Relaxed structures from a DFT study of a free-standing (111) film of 5 cation layers cut from non-polar orthorhombic (Pbcn) ZrO2; indexed on a 5.0 × 5.6 × 5.2 Å cell, bare

They can include metastable forms, forms that only their symmetry keeps from distorting, and reference structures, such as a clean host or a free molecule. Many lattices were held, and may come from another functional. Learned potentials proposed many of the starting structures, and made any amorphous part.

A film (40 O and 20 Zr atoms), relaxed in r2SCAN+rVV10:
60
Lattice="7.2216 0 0 -3.5017 6.6749 0 0 0 27.6" pbc="T T F"
O 1.103 1.837 6.994
O 5.375 2.435 7.206
O -0.069 6.626 7.256
O 3.471 5.765 7.458
Zr 1.494 0.141 7.921
Zr 5.171 0.474 7.971
Zr -0.023 3.032 8.184
Zr 3.878 3.733 8.231
O -1.493 4.627 8.595
O 1.846 3.771 8.677
O -0.192 1.22 9.11
O 4.125 1.963 9.292
O 1.351 6.219 9.755
O 2.009 0.205 9.983
O 3.731 4.574 10.172
O -0.059 3.45 10.4
Zr 1.758 4.49 10.751
Zr -1.596 4.897 10.844
Zr 3.811 0.965 11.035
Zr 0.423 1.37 11.128
O 2.27 2.398 11.458
O 5.705 1.236 11.723
O 0.164 5.634 11.883
O -2.58 6.384 12.199
O 5.1 3.857 12.535
O 2.356 4.634 12.828
O 0.298 2.406 13.059
O 3.721 1.203 13.279
Zr 5.582 2.215 13.67
Zr 2.205 2.659 13.71
Zr 4.15 5.345 13.89
Zr 0.773 5.788 13.93
O 6.136 0.126 14.321
O -1.164 5.598 14.542
O 3.999 3.37 14.772
O 1.255 4.147 15.065
O 1.714 1.62 15.401
O -1.03 2.37 15.718
O 4.152 0.094 15.877
O 4.086 5.606 16.142
Zr -1.289 6.635 16.472
Zr 6.047 0.365 16.566
Zr 0.73 3.107 16.757
Zr 4.598 3.515 16.85
O -0.807 4.555 17.2
O 2.625 3.43 17.428
O 0.626 1.124 17.617
O 5.004 1.786 17.846
O 2.23 6.041 18.308
O 2.828 0.109 18.49
O 4.509 4.234 18.923
O 0.626 3.377 19.005
Zr 2.477 4.271 19.37
Zr -0.844 4.973 19.416
Zr 4.685 0.856 19.629
Zr 1.141 1.188 19.68
O 2.883 2.239 20.143
O 6.424 1.378 20.345
O 0.98 5.569 20.394
O -1.97 6.167 20.606

A film (40 O and 20 Zr atoms), relaxed in r2SCAN+rVV10:
60
Lattice="7.2216 0 0 -3.5017 6.6749 0 0 0 27.6" pbc="T T F"
O 1.099 1.838 6.991
O 5.37 2.435 7.201
O -0.074 6.623 7.254
O 3.467 5.765 7.456
Zr 1.49 0.142 7.917
Zr 5.166 0.474 7.967
Zr -0.028 3.033 8.181
Zr 3.873 3.732 8.226
O -1.498 4.626 8.592
O 1.84 3.773 8.672
O -0.198 1.222 9.107
O 4.117 1.961 9.285
O 1.349 6.22 9.753
O 2.003 0.205 9.979
O 3.726 4.567 10.169
O -0.063 3.451 10.398
Zr 1.753 4.491 10.746
Zr -1.602 4.898 10.842
Zr 3.805 0.966 11.031
Zr 0.417 1.37 11.124
O 2.263 2.397 11.456
O 5.698 1.243 11.719
O 0.158 5.637 11.88
O -2.592 6.382 12.192
O 5.1 3.861 12.538
O 2.349 4.634 12.827
O 0.293 2.399 13.06
O 3.716 1.207 13.279
Zr 5.576 2.217 13.67
Zr 2.198 2.661 13.71
Zr 4.144 5.347 13.89
Zr 0.766 5.791 13.929
O 6.128 0.126 14.321
O -1.173 5.609 14.54
O 3.993 3.374 14.773
O 1.242 4.147 15.062
O 1.713 1.626 15.408
O -1.038 2.37 15.72
O 4.146 0.09 15.881
O 4.079 5.611 16.144
Zr -1.297 6.638 16.476
Zr 6.038 0.367 16.569
Zr 0.722 3.11 16.758
Zr 4.589 3.517 16.853
O -0.816 4.556 17.202
O 2.615 3.442 17.43
O 0.619 1.129 17.62
O 4.991 1.788 17.847
O 2.225 6.048 18.316
O 2.82 0.11 18.493
O 4.501 4.234 18.929
O 0.618 3.382 19.008
Zr 2.468 4.276 19.374
Zr -0.853 4.974 19.42
Zr 4.676 0.859 19.633
Zr 1.131 1.191 19.683
O 2.874 2.242 20.144
O 6.414 1.386 20.346
O 0.971 5.573 20.4
O -1.98 6.17 20.609

A film (40 O and 20 Zr atoms), relaxed in r2SCAN+rVV10 with its symmetry held:
60
Lattice="7.2216 0 0 -3.5017 6.6749 0 0 0 28.4" pbc="T T F"
O 6.417 1.311 6.98
O 2.098 1.168 7.224
O 0.81 5.67 7.295
O 4.167 5.266 7.724
Zr 0.628 2.352 7.94
Zr -1.03 6.014 7.962
Zr 2.448 6.436 8.115
O -0.969 3.785 8.204
Zr 4.309 3.203 8.392
O 2.289 3.464 8.819
O 4.483 1.255 8.996
O 0.243 1.034 9.365
O -0.865 6.061 9.971
O 2.088 5.88 10.201
O 4.397 3.707 10.363
Zr 4.166 0.673 10.942
Zr 2.347 4.024 10.921
O 0.398 3.368 10.972
O 2.511 1.834 11.34
Zr 0.544 1.184 11.364
Zr -1.206 4.555 11.367
O 5.763 1.502 11.903
O -2.723 5.971 12.076
O 0.24 5.831 12.338
O 2.652 4.111 12.981
O -1.62 3.949 13.305
O 0.628 1.761 13.473
O 3.887 1.437 14.014
Zr 5.869 2.06 14.033
Zr 4.085 5.391 14.044
Zr 2.264 2.614 14.356
Zr 0.48 5.945 14.367
O 2.461 6.569 14.386
O -1.501 6.244 14.927
O 0.747 4.057 15.095
O 3.697 3.894 15.419
O -1.113 2.174 16.062
O 1.851 2.034 16.324
O 0.586 6.503 16.497
Zr 2.085 0.146 17.036
Zr 0.333 3.45 17.033
O 3.837 6.171 17.06
O -1.27 4.637 17.428
Zr 5.685 0.657 17.458
Zr 4.002 3.981 17.479
O 1.952 4.298 18.037
O 4.261 2.125 18.199
O -0.007 1.945 18.429
O 2.386 0.296 19.035
O 5.368 0.075 19.404
O 4.06 4.542 19.581
Zr 2.04 4.802 20.008
O 0.096 4.221 20.196
Zr 3.901 1.569 20.285
Zr 0.158 1.991 20.438
Zr -1.501 5.653 20.46
O 2.182 2.74 20.676
O 5.539 2.335 21.105
O 0.531 0.163 21.176
O 3.434 0.02 21.42

A film (40 O and 20 Zr atoms), relaxed in r2SCAN+rVV10:
60
Lattice="7.2216 0 0 -3.5017 6.6749 0 0 0 28.4" pbc="T T F"
O 6.41 1.318 6.984
O 2.092 1.177 7.23
O 0.8 5.677 7.302
O 4.159 5.273 7.728
Zr 0.62 2.36 7.946
Zr -1.04 6.023 7.967
Zr 2.439 6.444 8.119
O -0.978 3.792 8.214
Zr 4.299 3.21 8.398
O 2.28 3.472 8.825
O 4.477 1.263 9.001
O 0.237 1.04 9.369
O -0.874 6.071 9.977
O 2.082 5.888 10.205
O 4.387 3.714 10.369
Zr 4.161 0.681 10.948
Zr 2.338 4.032 10.928
O 0.391 3.372 10.975
O 2.506 1.842 11.347
Zr 0.539 1.187 11.367
Zr -1.213 4.56 11.369
O 5.759 1.507 11.907
O -2.729 5.975 12.082
O 0.238 5.834 12.339
O 2.645 4.118 12.987
O -1.623 3.953 13.307
O 0.623 1.763 13.477
O 3.885 1.437 14.014
Zr 5.864 2.065 14.037
Zr 4.082 5.395 14.05
Zr 2.262 2.615 14.356
Zr 0.479 5.945 14.368
O 2.459 6.573 14.393
O -1.5 6.246 14.929
O 0.745 4.057 15.099
O 3.699 3.893 15.419
O -1.115 2.177 16.066
O 1.853 2.036 16.324
O 0.585 6.503 16.499
Zr 2.085 0.148 17.038
Zr 0.334 3.451 17.037
O 3.839 6.168 17.057
O -1.269 4.638 17.433
Zr 5.687 0.654 17.456
Zr 4.005 3.978 17.479
O 1.956 4.298 18.037
O 4.264 2.123 18.201
O -0.001 1.939 18.426
O 2.389 0.297 19.036
O 5.376 0.074 19.404
O 4.062 4.54 19.581
Zr 2.042 4.801 20.009
O 0.099 4.215 20.188
Zr 3.907 1.566 20.286
Zr 0.163 1.986 20.437
Zr -1.496 5.649 20.457
O 2.187 2.737 20.678
O 5.545 2.332 21.105
O 0.539 0.159 21.178
O 3.445 0.01 21.416
